Relaxed structures from a DFT study of Y in place of Hf at the head-to-tail 90° domain wall on (011) in polar orthorhombic (Pca21) HfO2

They can include metastable forms and reference structures, such as a clean host or a free molecule. Learned potentials proposed many of the starting structures, and made any amorphous part.

The defect with the wall at one place (Hf87O176Y, charge -1), relaxed in r2SCAN+rVV10:
264
Lattice="7.1141 5.2312 0 0 10.4624 0 3.5564 -0.0795 39.3342" pbc="T T T"
O 1.453 3.37 0.321
O 1.452 8.601 0.322
O 4.87 3.719 0.783
O 1.613 6.05 0.82
O 4.87 8.951 0.784
O 1.613 11.282 0.821
Hf 6.688 7.953 0.855
Hf 6.687 13.184 0.854
Hf 3.172 2.464 0.954
O 5.041 6.356 1.002
Hf 3.172 7.695 0.954
O 5.043 11.587 1.003
O 6.788 9.685 2.139
O 6.787 14.917 2.138
O 2.959 4.06 2.514
O 2.959 9.291 2.513
Hf 4.84 5.039 2.62
O 7.16 7.098 2.617
Hf 4.84 10.27 2.62
O 7.16 12.33 2.616
Hf 1.334 5.396 2.769
O 3.2 6.659 2.773
Hf 1.334 10.627 2.769
O 3.2 11.889 2.773
O 4.96 8.541 3.877
O 4.96 13.772 3.877
O 1.152 3.801 4.345
O 1.152 9.032 4.345
Hf 3.003 2.772 4.408
O 5.433 5.919 4.354
Hf 3.003 8.003 4.409
O 5.433 11.151 4.354
O 1.423 1.202 4.618
O 1.424 6.434 4.619
Hf 6.656 7.673 4.556
Hf 6.656 12.904 4.556
O 3.178 4.515 5.632
O 3.178 9.746 5.632
O 3.666 7.14 6.12
O 6.462 9.244 6.126
O 3.666 12.371 6.12
O 6.462 14.475 6.126
Hf 1.204 5.051 6.197
Hf 1.204 10.282 6.197
Hf 4.866 5.386 6.322
Hf 4.867 10.618 6.322
O 6.734 6.618 6.403
O 6.734 11.849 6.403
O 1.383 3.307 7.418
O 1.383 8.538 7.418
O 4.674 3.816 7.895
O 1.885 5.913 7.897
O 4.674 9.047 7.895
O 1.885 11.144 7.898
Hf 6.519 7.998 7.982
Hf 6.519 13.229 7.983
Hf 3.079 2.444 8.104
Hf 3.079 7.675 8.104
O 4.939 6.437 8.181
O 4.939 11.668 8.181
O 6.706 4.491 9.242
O 6.706 9.722 9.242
O 2.897 4.011 9.671
O 7.204 7.115 9.672
O 2.897 9.242 9.671
O 7.204 12.347 9.672
Hf 4.724 5.063 9.763
Hf 4.724 10.294 9.763
Hf 1.303 5.367 9.888
Hf 1.303 10.598 9.888
O 3.128 6.629 9.953
O 3.128 11.86 9.953
O 4.895 3.336 11.011
O 4.895 8.568 11.012
O 1.197 3.768 11.454
O 5.31 5.983 11.45
O 1.197 8.999 11.454
O 5.309 11.214 11.451
Hf 2.973 2.714 11.576
Hf 6.628 7.716 11.642
Hf 2.973 7.945 11.576
Hf 6.628 12.947 11.642
O 1.356 1.15 11.745
O 1.356 6.381 11.745
O 3.164 4.376 13.024
O 3.164 9.607 13.023
O 6.496 4.112 13.068
O 6.496 9.344 13.069
O 3.513 1.781 13.299
O 3.512 7.012 13.299
O 6.585 6.724 13.444
Hf 8.273 10.28 13.357
O 6.585 11.955 13.444
Hf 8.273 15.51 13.357
Hf 4.893 5.363 13.463
Hf 4.893 10.594 13.463
O 1.369 3.32 14.603
O 1.369 8.551 14.603
O 5.068 3.694 15.072
O 8.298 6.002 15.136
O 5.068 8.924 15.072
O 8.299 11.234 15.136
Hf 3.248 2.691 15.185
Hf 3.248 7.922 15.186
O 4.891 6.331 15.327
Hf 6.764 7.651 15.292
O 4.892 11.562 15.327
Hf 6.764 12.882 15.292
O 3.141 4.427 16.427
O 3.141 9.657 16.427
O 6.976 4.011 16.811
O 6.976 9.242 16.811
O 2.749 1.834 16.926
Hf 5.092 4.996 16.947
O 2.749 7.066 16.928
Hf 5.091 10.227 16.947
Hf 8.593 5.355 17.103
O 6.731 6.605 17.098
Hf 8.593 10.586 17.103
O 6.732 11.837 17.098
O 4.962 3.255 18.158
O 4.961 8.486 18.159
O 8.777 8.998 18.646
O 8.776 14.231 18.647
O 4.475 5.872 18.661
Hf 6.919 7.965 18.74
O 4.475 11.103 18.66
Hf 6.92 13.197 18.739
Hf 3.267 2.396 18.884
O 8.502 6.402 18.939
Hf 3.265 7.629 18.886
O 8.504 11.632 18.941
O 6.734 4.492 19.912
O 6.736 9.72 19.911
O 3.47 3.958 20.425
O 6.234 7.106 20.43
O 3.468 9.193 20.424
O 6.231 12.338 20.426
Hf 8.715 5.006 20.526
Hf 8.718 10.232 20.523
O 3.186 1.332 20.719
Hf 5.048 5.349 20.652
O 3.187 6.564 20.721
Hf 5.05 10.578 20.653
O 8.52 8.469 21.681
O 8.519 13.707 21.673
O 5.262 3.784 22.204
O 8.004 5.861 22.211
O 5.262 9.02 22.205
O 7.998 11.088 22.198
Hf 3.394 2.73 22.302
Hf 3.392 7.972 22.301
Hf 6.832 7.624 22.438
Hf 6.838 12.85 22.433
O 4.974 6.413 22.501
O 4.976 11.642 22.496
O 3.188 4.495 23.439
O 3.199 9.742 23.443
O 2.686 1.881 23.988
O 7.058 3.937 23.988
O 2.628 7.13 23.957
O 7.048 9.184 23.977
Hf 5.184 4.999 24.067
Hf 5.186 10.242 24.083
Hf 8.626 5.348 24.219
Hf 8.621 10.582 24.205
O 6.763 6.559 24.292
O 6.751 11.787 24.274
O 4.987 3.271 25.292
O 4.984 8.493 25.255
O 4.378 5.893 25.653
O 8.892 14.26 25.731
O 8.828 9.032 25.758
O 4.466 11.101 25.775
Hf 6.976 7.97 25.866
Hf 6.997 13.197 25.861
Hf 3.286 2.391 26.008
Hf 3.29 7.615 25.984
O 8.568 6.413 26.065
O 8.533 11.644 26.055
O 6.901 4.446 26.998
O 6.772 9.752 27.022
O 3.409 3.87 27.58
Hf 8.771 4.99 27.648
O 6.332 7.176 27.577
O 3.513 9.166 27.575
Hf 8.749 10.239 27.647
O 6.248 12.351 27.567
Y 5.084 5.304 27.745
Hf 5.079 10.576 27.77
O 3.217 1.313 27.861
O 3.144 6.587 27.853
O 8.53 8.514 28.908
O 8.55 13.724 28.874
Hf 3.406 2.713 29.431
O 5.251 3.717 29.445
O 8.05 5.862 29.357
Hf 3.435 7.944 29.426
O 5.291 9.034 29.351
O 8.02 11.087 29.357
Hf 6.845 7.619 29.558
O 4.993 11.606 29.633
Hf 6.856 12.851 29.556
O 4.969 6.463 29.728
O 3.213 4.476 30.657
O 3.226 9.695 30.651
O 9.793 12.336 31.142
O 7.061 3.955 31.159
Hf 5.203 5.009 31.203
O 9.843 7.086 31.154
O 7.041 9.189 31.171
Hf 5.202 10.241 31.205
Hf 8.644 5.335 31.332
Hf 8.633 10.568 31.323
O 6.802 6.56 31.435
O 6.765 11.807 31.425
O 5.006 8.489 32.447
O 5.013 3.271 32.475
O 4.504 5.866 32.921
O 8.831 8.996 32.929
O 4.511 11.095 32.926
O 8.831 14.233 32.934
Hf 6.99 7.942 32.992
Hf 6.989 13.18 32.993
Hf 3.315 2.394 33.116
Hf 3.307 7.623 33.101
O 8.568 6.382 33.212
O 8.554 11.61 33.203
O 6.801 4.433 34.293
O 6.797 9.66 34.29
O 3.483 3.963 34.714
O 6.3 7.065 34.699
O 3.49 9.191 34.709
O 6.305 12.295 34.702
Hf 8.782 5.014 34.778
Hf 8.776 10.246 34.774
Hf 5.083 5.317 34.888
Hf 5.086 10.549 34.895
O 3.257 1.353 34.976
O 3.249 6.585 34.968
O 8.604 8.528 36.064
O 8.606 13.76 36.065
O 5.184 3.718 36.496
O 8.19 5.934 36.48
O 5.184 8.949 36.498
O 8.19 11.164 36.479
Hf 3.412 2.663 36.587
Hf 6.869 7.666 36.65
Hf 3.413 7.891 36.582
Hf 6.87 12.899 36.651
O 5.019 6.323 36.758
O 5.022 11.557 36.764
O 6.994 4.051 38.124
O 6.994 9.282 38.125
O 10.331 9.544 38.083
O 10.331 14.775 38.083
O 9.988 6.958 38.321
O 9.989 12.189 38.319
Hf 5.219 5.005 38.369
Hf 5.219 10.235 38.371
Hf 8.602 5.312 38.466
O 6.893 6.669 38.461
Hf 8.602 10.543 38.466
O 6.896 11.901 38.463

The defect with the wall at one place (Hf87O176Y, charge -1), relaxed in r2SCAN+rVV10:
264
Lattice="7.1141 5.2312 0 0 10.4624 0 3.5564 -0.0795 39.3342" pbc="T T T"
O 1.424 3.356 0.28
O 1.424 8.587 0.281
O 4.839 3.729 0.749
O 4.84 8.96 0.749
O 1.609 6.038 0.813
O 1.609 11.27 0.813
Hf 6.659 7.958 0.862
Hf 6.659 13.19 0.862
Hf 3.144 2.456 0.969
O 5.016 6.367 1.003
Hf 3.144 7.687 0.969
O 5.016 11.598 1.004
O 6.766 9.694 2.103
O 6.766 14.926 2.103
O 2.932 4.047 2.488
O 2.932 9.278 2.488
Hf 4.816 5.032 2.625
O 7.157 7.102 2.604
Hf 4.816 10.263 2.624
O 7.157 12.333 2.603
Hf 1.314 5.392 2.779
O 3.176 6.642 2.774
Hf 1.314 10.623 2.779
O 3.175 11.873 2.775
O 4.946 8.522 3.836
O 4.945 13.754 3.834
O 1.131 3.805 4.323
O 5.432 5.909 4.337
O 1.13 9.034 4.322
O 5.432 11.139 4.337
Hf 2.987 2.771 4.415
Hf 2.988 8.001 4.416
O 1.403 1.206 4.616
O 1.405 6.438 4.615
Hf 6.642 7.666 4.563
Hf 6.64 12.895 4.561
O 3.172 4.528 5.588
O 3.17 9.757 5.587
O 3.673 7.142 6.106
O 6.439 9.229 6.101
O 3.675 12.374 6.103
O 6.437 14.457 6.101
Hf 1.192 5.042 6.202
Hf 1.189 10.268 6.199
Hf 4.858 5.385 6.329
Hf 4.856 10.615 6.33
O 6.72 6.601 6.397
O 6.721 11.831 6.395
O 1.387 3.281 7.35
O 1.387 8.505 7.357
O 4.644 3.821 7.88
O 1.903 5.898 7.888
O 4.644 9.057 7.881
O 1.908 11.125 7.875
Hf 6.514 8.008 7.977
Hf 6.513 13.229 7.979
Hf 3.069 2.424 8.11
Hf 3.074 7.66 8.116
O 4.932 6.45 8.177
O 4.931 11.679 8.173
O 6.718 4.531 9.116
O 6.707 9.778 9.12
O 7.278 7.166 9.635
O 2.849 3.974 9.665
Hf 4.722 5.036 9.744
O 2.859 9.22 9.653
O 7.221 12.38 9.665
Hf 4.72 10.278 9.76
Hf 1.28 5.383 9.896
Hf 1.285 10.619 9.882
O 3.143 6.595 9.968
O 3.156 11.823 9.95
O 4.921 8.53 10.933
O 4.92 3.308 10.969
O 5.525 5.93 11.33
O 1.078 9.069 11.435
O 8.128 9.066 11.409
Hf 2.909 2.772 11.539
Hf 2.931 8.007 11.544
O 5.44 11.137 11.452
O 1.373 1.217 11.732
O 1.339 6.449 11.742
Hf 6.616 7.651 11.661
Hf 6.621 12.89 11.685
O 3.006 4.482 12.675
O 3.134 9.789 12.7
O 3.659 1.925 13.246
O 6.498 3.906 13.258
O 3.576 7.213 13.254
O 6.394 9.202 13.252
Hf 8.25 10.258 13.325
Hf 8.271 15.507 13.325
Y 4.822 5.339 13.422
Hf 4.828 10.612 13.447
O 6.762 6.622 13.53
O 6.689 11.812 13.54
O 1.357 3.297 14.552
O 1.377 8.55 14.586
O 1.886 0.66 15.036
O 1.857 5.898 15.034
O 4.616 9.07 15.029
O 4.655 3.754 15.123
Hf 6.472 7.981 15.104
Hf 6.501 13.212 15.109
Hf 3.051 2.425 15.234
Hf 3.062 7.656 15.236
O 4.914 11.642 15.311
O 4.938 6.499 15.406
O 6.694 4.513 16.335
O 6.681 9.732 16.328
O 2.845 3.992 16.837
O 7.228 7.142 16.82
O 2.865 9.225 16.849
O 7.179 12.354 16.832
Hf 4.704 5.046 16.881
Hf 4.705 10.277 16.883
Hf 8.388 5.374 17.001
Hf 8.377 10.603 17.01
O 3.142 1.381 17.103
O 3.106 6.597 17.114
O 4.901 8.525 18.124
O 4.895 3.307 18.152
O 5.404 5.902 18.599
O 8.19 9.039 18.613
O 5.397 11.13 18.604
O 8.189 14.264 18.607
Hf 2.918 2.754 18.671
Hf 2.917 7.979 18.67
Hf 6.6 7.659 18.78
Hf 6.592 12.893 18.794
O 8.467 6.416 18.881
O 8.453 11.65 18.89
O 3.106 4.471 19.968
O 3.11 9.698 19.964
O 3.603 1.871 20.38
O 6.423 3.999 20.392
O 3.609 7.103 20.378
O 6.417 9.227 20.387
Hf 8.245 5.051 20.451
Hf 8.239 10.281 20.455
Hf 4.824 5.354 20.566
O 6.658 6.621 20.647
Hf 4.821 10.586 20.573
O 6.651 11.852 20.655
O 8.416 8.564 21.741
O 8.418 13.795 21.74
O 4.72 3.757 22.173
O 8.836 5.967 22.156
O 4.72 8.988 22.175
O 8.835 11.2 22.157
Hf 3.037 2.471 22.329
Hf 3.038 7.702 22.328
Hf 6.493 7.929 22.259
Hf 6.494 13.163 22.264
O 4.888 6.362 22.437
O 4.885 11.595 22.443
O 2.911 4.084 23.806
O 6.689 4.353 23.756
O 2.912 9.315 23.806
O 6.689 9.584 23.756
Hf 4.686 5.042 24.046
O 7.037 6.997 23.994
Hf 4.686 10.272 24.048
O 7.037 12.229 23.996
O 3.012 1.472 24.14
Hf 8.418 5.348 24.142
O 3.015 6.703 24.139
Hf 8.418 10.579 24.142
O 4.898 3.327 25.33
O 4.898 8.558 25.331
O 4.74 6.008 25.831
O 8.592 8.905 25.796
O 4.74 11.24 25.832
O 8.591 14.137 25.796
Hf 6.776 7.908 25.866
Hf 6.775 13.14 25.868
Hf 3.177 2.423 25.964
O 8.422 6.311 26.013
Hf 3.177 7.654 25.963
O 8.423 11.542 26.013
O 6.675 4.409 27.15
O 6.675 9.641 27.149
O 3.39 4.018 27.524
O 3.39 9.249 27.523
Hf 8.623 4.995 27.631
O 6.306 7.053 27.629
Hf 8.623 10.227 27.631
O 6.307 12.284 27.629
O 3.151 1.386 27.783
Hf 5.015 5.353 27.78
O 3.151 6.617 27.783
Hf 5.015 10.584 27.78
O 8.504 8.498 28.889
O 8.504 13.729 28.889
Hf 3.346 2.728 29.42
O 5.197 3.757 29.356
O 8.033 5.877 29.365
Hf 3.346 7.959 29.42
O 5.197 8.988 29.356
O 8.033 11.108 29.365
O 4.926 6.389 29.63
Hf 6.808 7.629 29.568
O 4.926 11.621 29.63
Hf 6.808 12.86 29.568
O 3.172 4.471 30.644
O 3.172 9.702 30.644
O 7.001 3.969 31.137
O 9.799 7.096 31.131
O 7.001 9.2 31.137
O 9.799 12.327 31.131
Hf 5.146 5.007 31.209
Hf 5.146 10.239 31.209
Hf 8.598 5.343 31.333
Hf 8.597 10.574 31.333
O 6.73 6.574 31.414
O 6.73 11.805 31.414
O 4.967 3.263 32.429
O 4.967 8.494 32.429
O 4.465 5.87 32.909
O 8.79 9.003 32.906
O 4.465 11.101 32.909
O 8.79 14.234 32.906
Hf 6.944 7.954 32.994
Hf 6.945 13.186 32.994
Hf 3.271 2.4 33.115
Hf 3.271 7.632 33.115
O 8.525 6.393 33.192
O 8.525 11.625 33.192
O 6.758 4.447 34.253
O 6.758 9.678 34.254
O 3.452 3.967 34.683
O 6.261 7.072 34.684
O 3.453 9.198 34.682
O 6.261 12.303 34.684
Hf 8.74 5.02 34.775
Hf 8.739 10.251 34.775
Hf 5.046 5.324 34.899
Hf 5.047 10.555 34.899
O 3.222 1.354 34.964
O 3.222 6.586 34.964
O 8.569 8.524 36.023
O 8.569 13.755 36.023
O 5.152 3.725 36.465
O 8.154 5.939 36.461
O 5.152 8.956 36.466
O 8.154 11.17 36.462
Hf 3.377 2.67 36.588
Hf 3.377 7.901 36.587
Hf 6.837 7.673 36.653
Hf 6.837 12.904 36.653
O 4.993 6.337 36.756
O 4.993 11.568 36.756
O 10.299 9.563 38.036
O 10.299 14.794 38.036
O 6.968 4.069 38.08
O 6.968 9.3 38.08
O 9.952 6.968 38.31
O 9.952 12.199 38.31
Hf 5.191 5.005 38.369
Hf 5.191 10.236 38.369
Hf 8.572 5.319 38.474
O 6.878 6.68 38.454
Hf 8.571 10.55 38.474
O 6.878 11.911 38.455

The defect with the wall at one place (Hf87O176Y, charge -1), relaxed in r2SCAN+rVV10:
264
Lattice="7.1141 5.2312 0 0 10.4624 0 3.5564 -0.0795 39.3342" pbc="T T T"
O 1.451 3.367 0.296
O 1.451 8.598 0.296
O 4.87 3.724 0.762
O 1.613 6.051 0.811
O 4.87 8.956 0.762
O 1.613 11.282 0.811
Hf 6.688 7.954 0.856
Hf 6.688 13.185 0.856
Hf 3.171 2.464 0.956
O 5.042 6.362 0.999
Hf 3.171 7.695 0.955
O 5.042 11.593 0.999
O 6.788 9.689 2.118
O 6.788 14.92 2.118
O 2.957 4.059 2.493
O 2.957 9.29 2.493
Hf 4.84 5.038 2.618
O 7.164 7.099 2.608
Hf 4.839 10.269 2.617
O 7.164 12.331 2.608
Hf 1.334 5.396 2.769
O 3.196 6.654 2.767
Hf 1.334 10.627 2.769
O 3.196 11.885 2.767
O 4.961 8.536 3.854
O 4.961 13.767 3.854
O 1.15 3.803 4.327
O 5.437 5.918 4.342
O 1.15 9.035 4.327
O 5.437 11.149 4.342
Hf 3.003 2.773 4.407
Hf 3.003 8.004 4.407
O 1.421 1.207 4.612
O 1.421 6.438 4.612
Hf 6.656 7.672 4.556
Hf 6.656 12.903 4.556
O 3.179 4.52 5.609
O 3.179 9.751 5.609
O 3.67 7.142 6.107
O 6.46 9.242 6.109
O 3.67 12.373 6.107
O 6.46 14.473 6.109
Hf 1.204 5.051 6.194
Hf 1.204 10.282 6.194
Hf 4.866 5.387 6.322
Hf 4.866 10.618 6.322
O 6.731 6.614 6.396
O 6.731 11.846 6.396
O 1.384 3.303 7.395
O 1.384 8.534 7.395
O 4.671 3.819 7.876
O 1.89 5.913 7.883
O 4.672 9.051 7.877
O 1.89 11.145 7.883
Hf 6.519 8 7.979
Hf 6.519 13.231 7.979
Hf 3.079 2.446 8.103
Hf 3.079 7.678 8.103
O 4.936 6.443 8.174
O 4.936 11.674 8.173
O 6.707 4.496 9.22
O 6.707 9.727 9.222
O 2.895 4.011 9.652
O 7.209 7.117 9.658
O 2.896 9.243 9.651
O 7.206 12.348 9.659
Hf 4.724 5.065 9.76
Hf 4.724 10.297 9.761
Hf 1.304 5.368 9.886
O 3.122 6.628 9.943
Hf 1.304 10.599 9.885
O 3.123 11.859 9.944
O 4.894 3.333 10.986
O 4.895 8.565 10.985
O 1.202 3.769 11.438
O 5.304 5.99 11.436
O 1.203 8.996 11.434
O 5.304 11.221 11.44
Hf 2.976 2.713 11.575
Hf 6.629 7.722 11.637
Hf 2.978 7.944 11.574
Hf 6.628 12.95 11.639
O 1.353 1.151 11.736
O 1.352 6.382 11.737
O 6.494 4.127 13.027
O 3.171 4.376 13.011
O 6.493 9.362 13.033
O 3.171 9.608 13.005
O 3.509 1.778 13.293
O 3.508 7.008 13.291
Hf 8.274 15.504 13.349
O 6.575 6.737 13.43
Hf 8.273 10.279 13.355
O 6.578 11.966 13.439
Hf 4.898 5.369 13.465
Hf 4.894 10.603 13.466
O 1.369 3.309 14.569
O 1.369 8.535 14.573
O 5.091 3.707 15.055
O 8.256 5.976 15.126
O 5.083 8.929 15.056
O 8.279 11.22 15.137
Hf 3.256 2.716 15.176
Hf 3.252 7.927 15.18
O 4.897 6.344 15.322
Hf 6.774 7.635 15.298
O 4.895 11.579 15.329
Hf 6.77 12.873 15.306
O 3.156 4.456 16.386
O 3.142 9.666 16.389
O 6.987 4.003 16.801
O 6.997 9.217 16.813
O 2.682 1.875 16.889
Hf 5.105 5.002 16.948
O 2.751 7.079 16.92
Hf 5.101 10.214 16.93
Hf 8.6 5.359 17.099
O 6.719 6.587 17.098
Hf 8.607 10.587 17.113
O 6.74 11.821 17.111
O 4.97 3.273 18.162
O 4.972 8.512 18.206
O 4.394 11.136 18.544
O 1.729 3.777 18.613
O 8.779 14.244 18.639
O 4.471 5.874 18.666
Hf 6.953 7.969 18.739
Hf 6.93 13.203 18.744
Hf 3.271 2.388 18.875
O 8.494 6.408 18.935
Hf 3.264 7.625 18.903
O 8.531 11.64 18.946
O 6.746 4.514 19.914
O 6.874 9.67 19.889
O 3.482 3.941 20.457
Hf 8.714 5.005 20.532
O 6.233 7.117 20.452
O 3.375 9.109 20.465
Hf 8.737 10.217 20.532
O 6.314 12.404 20.458
Y 5.058 10.533 20.628
O 3.116 1.356 20.734
Hf 5.055 5.344 20.655
O 3.19 6.545 20.745
O 8.525 8.492 21.762
O 8.503 13.744 21.796
O 5.263 3.801 22.234
O 7.993 5.855 22.242
O 8.022 11.092 22.241
Hf 3.407 2.714 22.31
Hf 3.377 7.947 22.316
O 5.225 8.948 22.328
Hf 6.83 7.619 22.44
Hf 6.818 12.849 22.442
O 4.967 6.375 22.516
O 4.941 11.693 22.61
O 3.199 4.468 23.531
O 3.186 9.712 23.538
O 2.649 1.877 24.026
O 2.696 7.089 24.037
O 7.039 9.183 24.041
O 7.02 3.954 24.051
Hf 5.177 5.006 24.088
Hf 5.178 10.238 24.086
Hf 8.605 5.339 24.207
Hf 8.616 10.568 24.215
O 6.737 6.574 24.309
O 6.773 11.79 24.319
O 4.974 3.248 25.312
O 4.98 8.492 25.34
O 4.475 5.86 25.81
O 8.817 9.009 25.82
O 4.468 11.094 25.805
O 8.817 14.234 25.815
Hf 6.963 7.957 25.873
Hf 6.965 13.182 25.872
Hf 3.279 2.384 25.983
Hf 3.286 7.617 25.997
O 8.525 6.383 26.086
O 8.539 11.617 26.094
O 6.762 4.47 27.097
O 6.766 9.706 27.1
O 3.489 3.952 27.594
Hf 8.747 5.004 27.65
O 6.262 7.093 27.588
O 3.483 9.186 27.599
O 6.258 12.326 27.586
Hf 8.753 10.235 27.653
Hf 5.07 5.339 27.771
Hf 5.067 10.571 27.765
O 3.2 1.34 27.861
O 3.207 6.57 27.868
O 8.549 8.483 28.873
O 8.547 13.714 28.873
Hf 3.42 2.721 29.427
O 5.272 3.772 29.372
O 8.045 5.862 29.364
Hf 3.42 7.954 29.432
O 5.272 9.003 29.37
O 8.046 11.094 29.365
Hf 6.853 12.848 29.549
O 4.99 6.388 29.643
Hf 6.854 7.618 29.55
O 4.987 11.617 29.638
O 3.219 4.472 30.648
O 3.219 9.703 30.65
O 7.054 3.957 31.15
O 9.834 7.093 31.14
O 7.053 9.188 31.149
O 9.833 12.325 31.142
Hf 5.204 5.006 31.208
Hf 5.204 10.238 31.207
Hf 8.64 5.34 31.33
Hf 8.641 10.571 31.33
O 6.776 6.571 31.42
O 6.774 11.803 31.419
O 5.009 3.26 32.436
O 5.009 8.491 32.435
O 4.507 5.866 32.915
O 8.832 9.001 32.918
O 4.507 11.097 32.915
O 8.832 14.232 32.919
Hf 6.989 7.949 32.99
Hf 6.99 13.18 32.99
Hf 3.312 2.395 33.11
Hf 3.312 7.627 33.111
O 8.562 6.388 33.198
O 8.561 11.619 33.198
O 6.796 4.441 34.263
O 6.796 9.672 34.264
O 3.49 3.964 34.694
O 6.297 7.071 34.689
O 3.49 9.195 34.694
O 6.297 12.302 34.689
Hf 8.778 5.016 34.773
Hf 8.778 10.247 34.772
Hf 5.085 5.322 34.893
Hf 5.085 10.553 34.893
O 3.255 1.353 34.966
O 3.255 6.584 34.967
O 8.603 8.525 36.037
O 8.604 13.756 36.037
O 5.188 3.725 36.478
O 8.183 5.934 36.467
O 5.188 8.956 36.478
O 8.183 11.165 36.467
Hf 3.413 2.668 36.582
Hf 6.87 7.669 36.649
Hf 3.413 7.9 36.582
Hf 6.87 12.901 36.649
O 5.023 6.335 36.756
O 5.023 11.566 36.756
O 10.331 9.56 38.048
O 10.331 14.791 38.048
O 6.998 4.058 38.101
O 6.998 9.289 38.101
O 9.978 6.969 38.309
O 9.979 12.2 38.309
Hf 5.222 5.007 38.365
Hf 5.223 10.238 38.365
Hf 8.603 5.316 38.466
O 6.899 6.672 38.456
Hf 8.603 10.547 38.466
O 6.899 11.903 38.456
